Relaxed structures: R-3m LiRhO2(10-14) on F-43m NbFeSb(110)

4 cells of LiRhO2(10-14) on 3 of NbFeSb(110), with [20-2-1] along [001]; the film is strained by +3.3% and +1.4% in the plane and −2.1% along its normal. The learned potential PET-MAD placed the film on the substrate, for up to three pairs of terminations. DFT then relaxed up to 6 Å on each side of the interface, with the rest of the substrate held and the rest of the film rigid, and the same atoms of each slab alone.

The interface (33 Fe, 36 Li, 33 Nb, 72 O, 36 Rh and 33 Sb atoms), relaxed in r2SCAN+rVV10:
243
Lattice="0 5.9102 0 -12.5375 0 0 0 0 53.76" pbc="T T F"
Sb -8.361 3.039 6.86
Sb -4.182 3.039 6.86
Sb -0.003 3.039 6.86
Nb -8.36 0.054 7.152
Nb -4.181 0.054 7.152
Nb -0.002 0.054 7.152
Fe -10.445 1.48 7.214
Fe -6.266 1.48 7.214
Fe -2.087 1.48 7.214
Nb -10.448 2.962 9.054
Nb -6.269 2.962 9.054
Nb -2.089 2.962 9.054
Fe -8.358 4.489 9.12
Fe -4.179 4.489 9.12
Fe 0 4.489 9.12
Sb -10.448 0.003 9.19
Sb -6.269 0.003 9.19
Sb -2.09 0.003 9.19
Nb -8.358 0.015 11.25
Nb -4.178 0.015 11.25
Nb 0.001 0.015 11.25
Sb -8.359 2.97 11.191
Sb -4.18 2.97 11.191
Sb -0.001 2.97 11.191
Fe -10.448 1.488 11.258
Fe -6.269 1.488 11.258
Fe -2.09 1.488 11.258
Sb -10.448 0 13.313
Sb -6.269 0 13.313
Sb -2.09 0 13.313
Nb -10.448 2.955 13.313
Nb -6.269 2.955 13.313
Nb -2.09 2.955 13.313
Fe -8.358 4.433 13.313
Fe -4.179 4.433 13.313
Fe 0 4.433 13.313
Nb -8.358 0 15.403
Nb -4.179 0 15.403
Nb 0 0 15.403
Fe -10.448 1.478 15.403
Fe -6.269 1.478 15.403
Fe -2.09 1.478 15.403
Sb -8.358 2.955 15.403
Sb -4.179 2.955 15.403
Sb 0 2.955 15.403
Sb -10.448 0 17.492
Sb -6.269 0 17.492
Sb -2.09 0 17.492
Nb -10.448 2.955 17.492
Nb -6.269 2.955 17.492
Nb -2.09 2.955 17.492
Fe -8.358 4.433 17.492
Fe -4.179 4.433 17.492
Fe 0 4.433 17.492
Nb -8.358 0 19.582
Nb -4.179 0 19.582
Nb 0 0 19.582
Fe -10.448 1.478 19.582
Fe -6.269 1.478 19.582
Fe -2.09 1.478 19.582
Sb -8.358 2.955 19.582
Sb -4.179 2.955 19.582
Sb 0 2.955 19.582
Sb -10.448 0 21.672
Sb -6.269 0 21.672
Sb -2.09 0 21.672
Nb -10.448 2.955 21.672
Nb -6.269 2.955 21.672
Nb -2.09 2.955 21.672
Fe -8.358 4.433 21.672
Fe -4.179 4.433 21.672
Fe 0 4.433 21.672
Nb -8.359 0.021 23.732
Fe -10.458 1.51 23.737
Fe -6.26 1.51 23.737
Sb -8.359 2.972 23.734
Nb -4.14 0.029 23.802
Nb -0.04 0.029 23.802
Fe -2.09 1.488 23.842
Sb -4.162 2.984 23.757
Sb -0.018 2.984 23.758
Sb -10.436 0.032 25.799
Sb -6.282 0.033 25.799
Nb -10.461 3.003 25.779
Nb -6.257 3.004 25.78
Fe -8.359 4.469 25.815
Fe -4.15 4.485 25.848
Fe -0.031 4.484 25.85
Nb -2.092 3.039 25.884
Sb -2.091 0.092 26.129
Fe -10.417 1.502 27.803
Fe -6.302 1.506 27.802
Sb -8.362 2.96 27.796
Sb -12.507 2.961 27.864
Sb -4.212 2.968 27.868
Nb -8.358 0.085 28.06
Nb -12.209 0.006 28.189
Nb -4.507 0.014 28.187
Fe -2.093 1.582 28.403
O -11.582 5.356 30.044
O -8.351 5.385 29.955
O -5.138 5.375 30.044
Rh -9.961 0.824 30.208
Rh -6.761 0.835 30.206
Rh -3.601 0.835 30.349
Rh -0.592 0.814 30.349
O -2.084 2.179 30.337
O -8.363 2.107 30.507
O -11.501 2.153 30.538
O -5.234 2.179 30.538
Li -10.226 3.785 30.519
Li -6.648 3.778 30.517
Li -3.569 4.027 30.648
Li -0.748 3.991 30.638
O -2.109 5.387 30.575
O -9.922 1.001 32.544
O -6.822 1.007 32.545
Rh -11.494 2.361 32.528
Rh -8.373 2.371 32.49
Rh -5.253 2.37 32.528
Rh -2.105 2.368 32.526
O -3.687 3.728 32.536
O -0.519 3.723 32.533
O -9.942 3.759 32.5
O -6.809 3.764 32.502
O -3.696 1.028 32.603
O -0.517 1.023 32.606
Li -8.383 5.511 32.612
Li -2.117 5.512 32.602
Li -11.451 5.54 32.663
Li -5.326 5.543 32.663
O -2.107 2.627 34.524
Li -9.905 1.101 34.591
Li -6.855 1.105 34.591
Li -3.722 1.058 34.603
Li -0.51 1.055 34.604
O -11.5 2.642 34.587
O -8.376 2.649 34.555
O -5.252 2.642 34.589
Rh -9.941 3.997 34.563
Rh -6.811 3.998 34.564
Rh -3.676 3.984 34.571
Rh -0.537 3.984 34.57
O -11.519 5.338 34.601
O -5.233 5.338 34.601
O -2.107 5.333 34.594
O -8.376 5.356 34.592
O -9.944 1.04 36.638
O -6.809 1.04 36.638
O -3.675 1.04 36.638
O -0.541 1.04 36.638
Li -11.511 2.631 36.626
Li -8.377 2.631 36.626
Li -5.242 2.631 36.626
Li -2.108 2.631 36.626
O -9.944 4.222 36.614
O -6.809 4.222 36.614
O -3.675 4.222 36.614
O -0.541 4.222 36.614
Rh -11.511 5.586 36.626
Rh -8.377 5.586 36.626
Rh -5.242 5.586 36.626
Rh -2.108 5.586 36.626
Rh -9.944 1.278 38.683
Rh -6.81 1.278 38.683
Rh -3.675 1.278 38.683
Rh -0.541 1.278 38.683
O -11.511 2.642 38.695
O -8.377 2.642 38.695
O -5.242 2.642 38.695
O -2.108 2.642 38.695
Li -9.944 4.232 38.683
Li -6.81 4.232 38.683
Li -3.675 4.232 38.683
Li -0.541 4.232 38.683
O -11.511 5.824 38.671
O -8.377 5.824 38.671
O -5.242 5.824 38.671
O -2.108 5.824 38.671
O -9.944 1.516 40.728
O -6.809 1.516 40.728
O -3.675 1.516 40.728
O -0.541 1.516 40.728
Rh -11.511 2.88 40.74
Rh -8.377 2.88 40.74
Rh -5.242 2.88 40.74
Rh -2.108 2.88 40.74
Li -11.511 5.834 40.74
Li -8.377 5.834 40.74
Li -5.242 5.834 40.74
Li -2.108 5.834 40.74
O -9.944 4.244 40.752
O -6.809 4.244 40.752
O -3.675 4.244 40.752
O -0.541 4.244 40.752
Li -9.971 1.497 42.736
Li -6.837 1.497 42.736
Li -3.702 1.497 42.736
Li -0.568 1.497 42.736
O -11.506 3.114 42.789
O -8.372 3.114 42.789
O -5.237 3.114 42.789
O -2.103 3.114 42.789
Rh -9.941 4.481 42.785
Rh -6.807 4.481 42.785
Rh -3.673 4.481 42.785
Rh -0.538 4.481 42.785
O -11.506 5.844 42.763
O -8.372 5.844 42.763
O -5.237 5.844 42.763
O -2.103 5.844 42.763
Rh -11.51 0.181 44.842
Rh -8.376 0.181 44.842
Rh -5.241 0.181 44.842
Rh -2.107 0.181 44.842
O -9.941 4.741 44.815
O -6.806 4.741 44.815
O -3.672 4.741 44.815
O -0.538 4.741 44.815
O -9.941 1.531 44.916
O -6.806 1.531 44.916
O -3.672 1.531 44.916
O -0.538 1.531 44.916
Li -11.532 3.141 44.855
Li -8.398 3.141 44.855
Li -5.263 3.141 44.855
Li -2.129 3.141 44.855
O -11.514 3.09 46.825
O -8.38 3.09 46.825
O -5.245 3.09 46.825
O -2.111 3.09 46.825
Li -9.946 4.505 46.83
Li -6.811 4.505 46.83
Li -3.677 4.505 46.83
Li -0.542 4.505 46.83
O -11.515 0.386 46.863
O -8.381 0.386 46.863
O -5.247 0.386 46.863
O -2.112 0.386 46.863
Rh -9.948 1.762 46.891
Rh -6.813 1.762 46.891
Rh -3.679 1.762 46.891
Rh -0.545 1.762 46.891

The strained slab of R-3m LiRhO2(10-14) alone (36 Li, 72 O and 36 Rh atoms), relaxed in r2SCAN+rVV10:
144
Lattice="0 5.9102 0 -12.5375 0 0 0 0 30.24" pbc="T T F"
Rh -9.905 0.936 6.897
Rh -6.77 0.936 6.897
Rh -3.636 0.936 6.897
Rh -0.502 0.936 6.897
O -11.458 2.332 6.928
O -8.324 2.332 6.928
O -5.189 2.332 6.928
O -2.055 2.332 6.928
O -11.47 5.552 6.945
O -8.336 5.552 6.945
O -5.201 5.552 6.945
O -2.067 5.553 6.945
Li -10.236 4.034 6.959
Li -7.102 4.034 6.959
Li -3.967 4.034 6.959
Li -0.832 4.034 6.959
O -9.911 1.199 8.86
O -6.777 1.199 8.86
O -3.642 1.199 8.86
O -0.508 1.199 8.86
Rh -11.486 2.535 8.943
Rh -8.352 2.535 8.943
Rh -5.218 2.535 8.943
Rh -2.083 2.535 8.943
Li -11.627 5.474 8.925
Li -8.492 5.474 8.925
Li -5.358 5.473 8.924
Li -2.224 5.473 8.924
O -9.917 3.879 8.982
O -6.782 3.879 8.982
O -3.648 3.879 8.982
O -0.514 3.879 8.982
O -11.499 2.784 11.019
O -8.364 2.784 11.019
O -5.23 2.784 11.019
O -2.096 2.784 11.019
Rh -9.934 4.142 11.012
Rh -6.799 4.142 11.012
Rh -3.665 4.142 11.012
Rh -0.53 4.142 11.012
O -11.499 5.506 11.017
O -8.365 5.506 11.017
O -5.231 5.506 11.017
O -2.096 5.506 11.017
Li -10.005 1.224 11.051
Li -6.87 1.224 11.051
Li -3.736 1.224 11.051
Li -0.603 1.224 11.051
O -9.941 1.198 13.075
O -6.807 1.198 13.075
O -3.672 1.198 13.075
O -0.538 1.198 13.075
Li -11.509 2.788 13.063
Li -8.374 2.788 13.063
Li -5.24 2.788 13.063
Li -2.105 2.788 13.063
O -9.941 4.38 13.051
O -6.807 4.38 13.051
O -3.672 4.38 13.051
O -0.538 4.38 13.051
Rh -11.508 5.744 13.063
Rh -8.374 5.744 13.063
Rh -5.24 5.744 13.063
Rh -2.105 5.744 13.063
O -11.508 0.071 15.108
O -8.374 0.071 15.108
O -5.24 0.071 15.108
O -2.105 0.071 15.108
Rh -9.941 1.435 15.12
Rh -6.807 1.435 15.12
Rh -3.673 1.435 15.12
Rh -0.538 1.435 15.12
O -11.508 2.8 15.132
O -8.374 2.8 15.132
O -5.24 2.8 15.132
O -2.105 2.8 15.132
Li -9.941 4.39 15.12
Li -6.807 4.39 15.12
Li -3.673 4.39 15.12
Li -0.538 4.39 15.12
Li -11.509 0.082 17.177
Li -8.374 0.082 17.177
Li -5.24 0.082 17.177
Li -2.105 0.082 17.177
O -9.941 1.673 17.165
O -6.807 1.673 17.165
O -3.672 1.673 17.165
O -0.538 1.673 17.165
Rh -11.508 3.037 17.177
Rh -8.374 3.037 17.177
Rh -5.24 3.037 17.177
Rh -2.105 3.037 17.177
O -9.941 4.401 17.189
O -6.807 4.401 17.189
O -3.672 4.401 17.189
O -0.538 4.401 17.189
O -11.504 0.091 19.2
O -8.369 0.091 19.2
O -5.235 0.091 19.2
O -2.1 0.091 19.2
Li -9.968 1.654 19.173
Li -6.834 1.654 19.173
Li -3.7 1.654 19.173
Li -0.565 1.654 19.173
O -11.504 3.271 19.226
O -8.369 3.271 19.226
O -5.235 3.271 19.226
O -2.1 3.271 19.226
Rh -9.939 4.638 19.222
Rh -6.804 4.638 19.222
Rh -3.67 4.638 19.222
Rh -0.536 4.638 19.222
Rh -11.508 0.338 21.279
Rh -8.373 0.338 21.279
Rh -5.239 0.338 21.279
Rh -2.104 0.338 21.279
Li -11.529 3.298 21.291
Li -8.395 3.298 21.291
Li -5.261 3.298 21.291
Li -2.126 3.298 21.291
O -9.938 4.898 21.252
O -6.804 4.898 21.252
O -3.669 4.898 21.252
O -0.535 4.898 21.252
O -9.938 1.688 21.353
O -6.804 1.688 21.353
O -3.669 1.688 21.353
O -0.535 1.688 21.353
O -11.513 0.543 23.3
O -8.378 0.543 23.3
O -5.244 0.543 23.3
O -2.11 0.543 23.3
Rh -9.945 1.92 23.328
Rh -6.811 1.92 23.328
Rh -3.676 1.92 23.328
Rh -0.542 1.92 23.328
O -11.512 3.248 23.262
O -8.377 3.248 23.262
O -5.243 3.248 23.262
O -2.108 3.248 23.262
Li -9.943 4.663 23.267
Li -6.809 4.663 23.267
Li -3.674 4.663 23.267
Li -0.54 4.663 23.267
